Relaxed structures: amorphous Hf90Al10 oxynitride with 7% N

A learned potential made each cell by melting and quenching, and DFT then relaxed it at 0 K.

A cell of the glass, with its volume free (Al3Hf32N5O61), relaxed in r2SCAN+rVV10:
101
Lattice="10.6578 0 0 0 10.6578 0 0 0 10.6578" pbc="T T T"
Hf 7.729 3.046 0.011
Hf 1.511 6.365 0.378
O 8.417 7.683 0.426
O 9.378 10.118 0.4
Hf 2.491 3.308 0.522
Hf 6.857 6.33 0.709
Hf 10.543 1.121 0.907
O 1.445 10.515 0.922
O 0.364 8.017 0.984
O 5.927 8.165 1.034
Hf 5.424 1.27 1.09
O 2.917 7.949 1.117
Hf 7.537 9.586 1.14
O 7.495 1.025 1.369
O 6.3 3.218 1.392
O 3.578 1.895 1.546
O 2.74 5.052 1.537
O 8.879 3.476 1.757
O 1.03 2.657 1.917
O 0.052 5.728 1.915
Al 1.686 9.098 1.936
O 5.235 6.192 2.433
O 5.755 10.133 2.359
O 7.88 6.214 2.452
Hf 9.676 7.35 2.575
Hf 4.442 8.329 2.563
O 9.718 1.157 2.741
Hf 10.559 3.942 2.894
O 3.068 9.905 2.925
Hf 7.658 2.39 3.026
O 8.32 9.08 3.003
N 0.475 8.975 3.34
Hf 3.293 5.333 3.454
Hf 3.448 1.237 3.567
N 5.619 1.689 3.617
Al 6.572 5.808 3.626
O 2.866 7.304 3.731
O 3.707 3.411 3.805
O 6.916 4.093 3.839
Hf 9.7 10.293 4.034
O 1.397 4.87 4.142
O 5.317 8.459 4.361
Hf 6.167 10.381 4.43
O 9.822 6.665 4.495
O 7.869 0.999 4.631
O 2.003 1.68 4.79
N 9.662 3.583 4.759
O 4.937 5.472 4.886
Hf 5.384 3.384 4.98
O 7.118 6.782 4.95
Hf 1.588 8.359 5.051
O 4.302 0.122 5.165
O 10.223 0.846 5.515
Hf 0.097 5.119 5.743
O 10.084 8.942 5.719
O 7.302 9.286 5.928
Hf 5.338 7.164 6.134
Hf 8.587 7.517 6.081
Hf 8.842 2.253 6.152
O 3.434 8.141 6.197
O 1.199 6.837 6.319
O 6.997 3.292 6.4
O 1.742 9.934 6.391
Hf 2.171 2.282 6.615
O 4.093 3.051 6.551
O 9.299 5.855 6.997
Hf 3.854 10.028 7.023
O 1.196 4.037 7.175
Hf 10.467 10.344 7.21
O 5.734 0.64 7.318
O 6.943 6.696 7.373
O 4.126 6.095 7.474
O 8.634 0.694 7.568
O 0.508 1.635 7.639
Hf 7.581 4.853 7.826
O 5.431 8.757 7.752
O 9.081 3.44 7.905
Hf 7.199 10 7.863
Hf 2.415 7.159 7.958
N 3.196 1.091 8.098
O 8.983 8.748 8.058
Hf 4.966 2.296 8.275
O 5.79 4.216 8.452
N 3.1 8.92 8.83
Hf 0.172 3.167 8.912
Al 4.429 5.236 9.051
O 0.549 9.96 9.083
O 0.668 7.127 9.236
O 3.784 3.535 9.637
O 2.928 6.072 9.607
Hf 2.448 0.003 9.753
Hf 4.933 8.56 9.798
O 6.774 9.629 9.825
O 6.231 1.849 9.863
O 5.419 6.506 9.915
Hf 9.986 8.516 9.86
O 7.798 4.964 9.996
O 1.406 1.895 10.106
O 9.508 2.194 10.174
O 0.944 4.45 10.277
O 4.333 10.451 10.639

A cell of the glass, with its volume free (Al4Hf30N4O60), relaxed in r2SCAN+rVV10:
98
Lattice="10.7294 0 0 0 10.7294 0 0 0 10.7294" pbc="T T T"
Hf 9.211 6.016 0.05
Hf 8.027 2.368 0.259
O 4.008 5.468 0.336
O 2.085 8.508 0.349
Hf 5.073 3.595 0.434
O 9.103 4.126 0.669
O 4.444 10.717 0.84
O 1.042 3.714 0.947
O 7.712 7.008 0.913
N 3.378 2.483 1.004
O 7.58 0.422 1.112
O 5.237 7.872 1.061
Hf 0.257 8.392 1.086
Hf 6.108 9.728 1.292
O 6.694 3.159 1.65
O 1.998 0.043 1.787
Al 10.27 3.461 1.779
O 9.37 1.981 1.928
N 10.025 6.67 1.91
Hf 4.55 6.328 2.218
O 10.106 9.859 2.333
Hf 2.53 3.805 2.387
O 4.542 4.23 2.398
Hf 3.718 0.884 2.618
O 6.482 5.782 2.745
O 7.45 8.947 2.733
Hf 8.576 0.266 2.942
O 2.608 5.824 2.99
Hf 8.119 6.99 2.955
O 1.22 8.203 3.073
O 5.363 10.326 3.123
O 10.607 4.089 3.379
Hf 0.567 6.333 3.536
Hf 6.144 3.62 3.556
O 2.498 2.459 3.718
O 4.451 7.693 3.726
Hf 1.031 10.153 3.668
O 7.565 1.958 3.982
O 4.98 1.989 4.093
O 2.823 0.102 4.302
O 10.151 1.01 4.267
Hf 5.943 8.896 4.523
O 9.617 6.521 4.602
Hf 9.285 2.978 4.66
O 7.706 4.373 4.672
O 4.9 5.038 4.785
O 7.278 7.411 4.768
O 7.843 10.258 4.909
Hf 3.349 6.589 5.236
O 1.455 5.727 5.29
O 0.266 9.425 5.352
Hf 3.398 1.808 5.601
Hf 6.421 5.868 5.803
Hf 6.6 1.103 5.853
O 5.354 10.11 6.023
Hf 9.576 10.465 6.096
Al 9.641 5.835 6.227
O 5.207 7.539 6.176
O 2.736 8.238 6.162
O 8.569 1.845 6.32
O 10.12 4.029 6.284
O 2.198 3.043 6.517
N 5.153 2.165 6.722
O 3.006 0.339 6.949
O 8.093 5.636 6.935
O 3.271 5.652 7.021
Hf 1.435 4.725 7.2
O 0.058 0.931 7.291
Hf 4.084 9.014 7.308
O 0.05 6.449 7.426
O 5.786 5.053 7.54
N 9.182 9.234 7.683
Al 1.573 0.35 7.929
O 6.92 0.509 7.941
Hf 9.597 2.559 7.995
Al 7.313 5.053 8.469
Hf 0.017 8.19 8.523
O 1.622 9.41 8.546
Hf 5.142 1.373 8.573
O 0.488 3.373 8.692
Hf 4.169 5.425 8.817
O 4.672 7.454 8.832
O 8.241 3.66 8.996
O 4.245 10.286 9.023
O 2.21 4.969 9.126
O 8.018 6.581 9.214
Hf 8.348 10.176 9.242
O 4.077 3.227 9.253
O 1.908 1.125 9.51
O 9.126 1.306 9.577
O 6.113 5.109 9.939
Hf 2.108 3.105 10.007
O 6.206 2.116 10.126
O 0.085 6.965 10.139
Hf 6.276 7.24 10.146
O 6.81 9.19 10.084
O 9.907 9.292 10.261
Hf 2.758 10.245 10.563

A cell of the glass, with its volume free (Al3Hf32N5O61), relaxed in r2SCAN+rVV10:
101
Lattice="10.6264 0 0 0 10.6264 0 0 0 10.6264" pbc="T T T"
Hf 5.395 1.065 0.338
O 6.298 2.968 0.587
Hf 0.429 5.439 0.603
N 5.52 5.395 0.584
O 4.082 8.588 0.642
Hf 7.488 6.039 0.653
O 1.975 10.463 0.746
O 10.272 1.641 0.796
Hf 3.806 6.631 0.784
O 0.107 7.62 0.957
Hf 7.604 9.314 1.036
O 7.263 0.731 1.169
Hf 1.662 1.867 1.221
Hf 8.423 2.462 1.196
N 8.92 4.572 1.29
O 3.89 2.282 1.39
O 1.418 3.772 1.598
O 6.699 7.601 1.965
O 4.733 0.025 2.058
Hf 5.129 3.934 2.086
O 3.545 5.134 2.147
Hf 2.992 9.406 2.14
O 2.628 7.453 2.59
O 0.355 5.675 2.7
O 8.861 9.428 2.72
Hf 10.411 7.924 2.89
O 6.682 4.899 3.048
Al 9.301 5.081 3.029
O 2.17 1.231 3.14
O 8.692 1.923 3.12
O 5.996 2.366 3.337
O 8.745 6.743 3.263
O 0.979 9.463 3.32
Hf 2.057 4.616 3.45
Hf 4.226 1.361 3.517
Hf 6.752 6.778 3.937
O 3.814 3.416 4.065
N 3.322 9.603 4.213
Hf 8.596 0.161 4.261
O 5.069 7.667 4.42
O 8.885 4.244 4.517
O 1 3.451 4.619
O 0.532 7.001 4.702
Hf 6.983 3.376 4.782
Hf 2.513 7.66 4.753
Hf 1.631 0.086 4.911
O 3.032 5.696 4.893
O 10.435 0.951 4.999
O 6.814 9.948 5.038
O 4.471 0.788 5.393
O 6.13 5.218 5.411
Hf 10.027 2.864 5.521
O 8.08 1.805 5.645
Hf 4.835 9.299 5.55
O 9.208 9.307 5.566
O 7.734 7.295 5.722
O 1.071 9.04 5.896
Hf 4.095 4.366 6.078
O 5.665 2.75 6.335
Hf 10.037 7.554 6.325
N 3.421 8.034 6.704
O 3.085 2.758 6.887
Hf 7.598 9.308 6.941
O 2.536 0.185 6.97
O 7.92 3.871 7.076
O 9.294 5.834 7.14
Hf 7.081 5.969 7.178
Hf 4.339 1.28 7.367
O 0.013 3.082 7.407
O 2.443 5.067 7.374
O 5.607 10.204 7.421
Al 1.852 9.192 7.472
Hf 7.431 2.036 7.75
O 5.199 5.073 7.68
O 6.353 7.856 7.816
O 8.454 0.302 7.914
O 0.847 7.552 7.947
O 9.003 8.321 7.961
Hf 2.749 6.764 8.312
Hf 1.907 3.393 8.48
Hf 9.347 4.413 8.662
O 0.626 9.982 8.784
O 5.731 2.128 8.871
O 2.794 8.914 9.026
Hf 4.903 8.881 9.07
O 7.385 5.264 9.253
O 3.985 0.424 9.414
N 8.593 2.515 9.427
O 4.449 6.91 9.39
Hf 9.949 0.896 9.475
Hf 5.455 4.206 9.513
O 1.526 1.612 9.6
O 3.538 3.737 9.583
Hf 10.044 8.183 9.646
Al 2.244 10.535 9.626
O 0.487 4.065 9.705
O 9.841 6.124 9.74
O 6.181 9.831 10.241
O 2.126 6.239 10.339
O 8.114 7.767 10.473
O 9.254 9.94 10.475

A cell of the glass, with its volume free (Al4Hf30N4O60), relaxed in r2SCAN+rVV10:
98
Lattice="10.5852 0 0 0 10.5852 0 0 0 10.5852" pbc="T T T"
O 7.525 1.125 0.246
O 1.787 1.503 0.179
Hf 1.613 5.785 0.211
Hf 9.11 4.808 0.293
O 9.964 8.664 0.355
Hf 0.854 10.158 0.573
O 4.951 8.573 0.74
O 2.941 9.98 0.746
Hf 5.134 4.276 0.831
O 2.569 7.425 0.931
O 3.685 2.839 1.017
O 5.184 0.784 1.109
Hf 6.482 9.96 1.161
O 5.654 6.227 1.3
O 7.44 4.363 1.356
O 10.379 6.06 1.366
Hf 8.938 1.509 1.645
Hf 1.531 2.841 1.779
O 9.949 3.375 1.944
O 2.072 4.82 2.05
Hf 9.958 7.832 2.208
O 0.326 0.924 2.282
O 1.18 9.032 2.302
O 8.204 10.279 2.284
Hf 3.637 8.571 2.39
O 7.981 7.48 2.587
O 5.294 4.242 2.926
Hf 6.812 5.728 2.96
N 5.694 9.193 3.216
O 2.528 2.275 3.44
O 8.164 2.274 3.37
O 3.353 7.001 3.702
Al 9.359 3.659 3.814
Hf 1.75 5.609 3.828
O 0.198 6.817 3.804
O 3.142 10.027 3.824
O 9.908 9.219 3.947
Hf 7.689 9.216 3.964
Hf 1.083 10.411 3.972
O 5.51 1.33 4.063
Hf 4.338 2.948 4.127
O 8.305 5.08 4.084
O 0.526 3.999 4.255
Al 4.83 10.32 4.416
O 5.985 6.236 4.833
O 3.083 4.485 4.933
O 0.603 1.298 5.193
Hf 7.285 1.911 5.211
O 8.382 7.907 5.336
O 7.607 0.004 5.353
O 9.024 2.993 5.499
Hf 10.398 7.772 5.532
O 5.796 3.319 5.643
Hf 4.077 6.338 5.62
Hf 1.557 2.89 5.706
O 1.043 9.417 5.835
O 3.441 2.127 5.905
O 1.799 6.542 5.898
Hf 7.701 6.209 6.125
O 4.908 10.208 6.184
N 9.658 5.766 6.547
O 4.452 7.82 6.732
Hf 9.182 3.746 7.312
O 4.352 5.073 7.298
Hf 3.8 0.836 7.377
O 7.436 2.284 7.431
N 0.819 3.823 7.495
O 7.385 4.791 7.476
Hf 0.861 5.918 7.621
O 10.543 7.966 7.613
Hf 5.798 3.566 7.697
O 7.425 7.62 7.698
Hf 0.461 10.152 7.66
O 9.927 1.472 7.775
Hf 5.821 8.88 7.809
N 1.921 1.045 8.047
O 6.663 10.571 8.254
O 9.218 9.792 8.547
O 4.629 2.102 8.706
Hf 8.228 0.944 8.909
Al 4.215 5.715 8.943
O 2.491 6.63 8.888
O 4.204 9.956 8.892
Hf 0.662 2.362 9.126
O 5.068 7.282 9.222
Hf 9.032 7.844 9.187
O 1.456 9.34 9.334
O 9.149 3.374 9.402
O 5.689 4.536 9.479
O 10.452 6.114 9.464
Hf 3.27 8.429 9.865
O 7.932 6.368 10.219
O 7.226 8.75 10.235
O 10.028 0.999 10.39
Hf 3.788 1.152 10.459
O 0.939 3.879 10.516
O 3.543 5.119 10.466
Al 6.311 7.234 10.578

A cell of the glass, with its volume free (Al3Hf32N5O61), relaxed in r2SCAN+rVV10:
101
Lattice="10.7533 0 0 0 10.7533 0 0 0 10.7533" pbc="T T T"
O 7.145 1.61 0.019
Al 8.835 1.255 0.438
O 2.248 5.044 0.502
N 1.598 10.247 0.508
N 10.464 5.095 0.807
O 2.122 2.223 0.938
O 10.036 2.446 0.95
O 0.779 7.599 0.89
O 6.045 9.495 0.86
Hf 3.992 4.046 0.958
Hf 5.566 0.984 1.322
Hf 10.53 9.434 1.256
O 7.704 4.16 1.383
O 8.819 10.567 1.382
O 5.035 5.728 1.522
Hf 4.788 7.75 1.642
O 5.129 2.794 1.902
Hf 1.375 5.945 2.091
O 6.803 7.423 2.207
Hf 9.542 3.896 2.308
O 2.951 7.117 2.434
Hf 2.037 0.805 2.47
Hf 6.741 5.489 2.634
Hf 7.6 9.332 2.552
O 3.975 0.421 2.672
O 9.477 8.436 2.726
O 6.535 0.35 2.936
O 3.118 4.45 2.907
O 0.351 10.518 2.872
O 4.462 8.665 3.35
O 8.611 5.462 3.406
O 0.37 4.749 3.471
O 1.578 2.076 3.817
O 0.791 7.277 3.952
O 9.718 2.771 4.096
O 6.774 9.034 4.306
Hf 5.055 10.346 4.31
O 5.952 5.013 4.37
Hf 2.885 7.785 4.405
Hf 10.718 9.295 4.447
O 2.008 9.622 4.528
O 8.965 10.498 4.535
Al 0.705 3.347 4.63
Hf 3.869 4.239 4.723
Hf 9.838 6.283 4.763
O 5.329 2.79 5.266
O 3.712 6.181 5.391
O 9.358 8.066 5.426
O 3.635 0.55 5.561
O 2.09 3.902 5.628
Hf 9.538 1.31 5.665
O 4.102 8.832 5.82
O 6.213 0.209 5.888
Hf 7.721 9.459 6.047
Hf 6.736 4.115 6.109
O 0.156 5.364 6.158
O 8.39 5.43 6.22
O 0.281 10.511 6.255
O 0.177 2.649 6.465
O 6.58 7.843 6.509
O 1.749 7.944 6.477
O 8.353 2.859 6.58
Hf 2.419 9.957 6.668
Hf 4.89 1.433 6.881
O 3.826 3.319 7.08
N 8.586 0.361 7.197
Hf 4.688 7.363 7.185
N 5.995 5.488 7.427
Hf 9.661 4.247 7.46
Hf 1.549 6.241 7.499
Hf 1.932 2.856 7.552
O 6.138 2.847 7.81
O 8.632 8.592 7.832
O 2.946 1.025 7.877
Hf 7.581 6.82 8.01
N 3.399 6.052 8.233
O 3.641 9.092 8.349
O 9.539 6.042 8.386
Hf 9.934 10.01 8.378
O 5.987 0.3 8.47
O 0.833 4.39 8.51
Hf 4.614 4.437 8.548
Hf 7.619 1.606 8.557
O 1.283 9.941 8.634
O 5.977 7.843 8.919
O 0.908 7.118 9.147
O 0.839 2.014 9.203
O 8.453 3.573 9.158
O 9.257 0.694 9.598
O 3.111 3.244 9.644
Hf 5.239 9.541 9.641
Hf 2.37 0.917 9.962
Hf 2.018 8.56 10.027
O 7.888 6.181 10.161
O 9.804 8.782 10.17
O 5.64 4.253 10.282
Hf 9.936 6.693 10.278
Al 7.421 4.454 10.38
O 4.279 0.503 10.52
Hf 0.932 3.596 10.553
O 3.846 8.308 10.748

A cell of the glass, with its volume free (Al4Hf30N4O60), relaxed in r2SCAN+rVV10:
98
Lattice="10.4762 0 0 0 10.4762 0 0 0 10.4762" pbc="T T T"
O 8.81 3.4 0.065
O 3.89 5.519 0.218
O 0.017 8.64 0.162
Hf 4.739 1.449 0.31
Hf 4.98 7.224 0.252
O 5.85 3.263 0.376
O 4.386 9.298 0.413
Hf 8.459 8.503 0.549
Hf 8.14 1.55 1.032
Hf 9.563 5.219 0.989
O 1.893 0.089 1.11
Al 2.385 5.597 1.127
O 6.453 8.033 1.5
O 10.097 1.337 1.61
Hf 1.659 8.548 1.691
O 1.065 6.62 1.923
O 8.876 7.073 1.939
O 8.111 10.054 1.877
Al 6.065 4.003 1.983
O 7.715 4.902 2.012
O 3.684 7.463 2.042
O 5.092 0.7 2.147
O 5.49 5.679 2.477
Hf 4.785 9.225 2.501
N 7.305 2.437 2.621
O 10.16 4.576 2.862
O 2.858 5.116 2.854
O 0.12 9.262 2.88
O 2.08 2.439 2.988
O 4.817 3.2 2.98
Hf 1.11 0.759 3.107
Hf 7.216 6.707 3.065
O 2.766 9.568 3.136
Al 8.887 9.858 3.453
Al 4.156 6.362 3.56
Hf 8.426 3.766 3.699
Hf 5.762 1.571 3.941
Hf 1.072 5.879 3.857
O 5.575 7.765 3.894
Hf 3.152 3.496 4.226
O 9.777 0.734 4.287
O 8.218 8.378 4.32
O 7.296 0.182 4.537
O 2.604 7.19 4.482
O 4.787 10.148 4.486
O 7.339 5.229 4.616
O 1.983 0.654 5.014
O 10.05 6.519 5.014
O 7.143 2.688 5.206
O 1.579 4.521 5.191
O 4.422 5.303 5.163
Hf 2.864 9.148 5.179
O 9.546 3.311 5.308
N 4.571 2.507 5.432
Hf 6.316 8.996 5.536
Hf 8.592 1.376 5.852
O 0.805 9.102 5.992
Hf 5.963 4.127 6.102
O 4.482 8.128 6.096
Hf 9.47 8.224 6.064
Hf 9.881 4.972 6.377
O 7.376 7.613 6.652
O 8.591 9.935 6.822
Hf 1.26 0.559 6.917
O 3.199 10.07 7.014
O 5.917 10.403 7.05
O 10.154 1.67 7.145
Hf 3.821 6.502 7.062
Hf 4.343 1.403 7.16
O 2.459 2.12 7.513
N 8.199 4.595 7.527
O 5.688 5.607 7.536
O 9.782 6.947 7.593
O 7.82 1.786 7.83
O 2.104 7.315 7.782
O 5.436 2.995 7.876
O 0.361 4.21 7.863
O 3.319 4.797 8.124
Hf 7.585 6.452 8.315
Hf 7.334 10.404 8.526
Hf 9.213 3.025 8.575
O 4.544 7.643 8.744
O 1.34 10.028 8.737
Hf 1.945 3.584 9.015
Hf 3.255 9.203 8.999
O 4.164 0.566 9.104
Hf 5.021 4.395 9.327
Hf 0.7 7 9.275
O 7.391 8.472 9.295
O 0.516 2.221 9.543
O 8.929 0.131 9.879
O 6.354 5.902 9.936
O 9.094 6.518 9.937
O 3.482 2.937 10.131
O 6.589 0.868 10.217
Hf 0.395 0.42 10.328
N 1.063 5.16 10.315
O 2.315 7.835 10.303
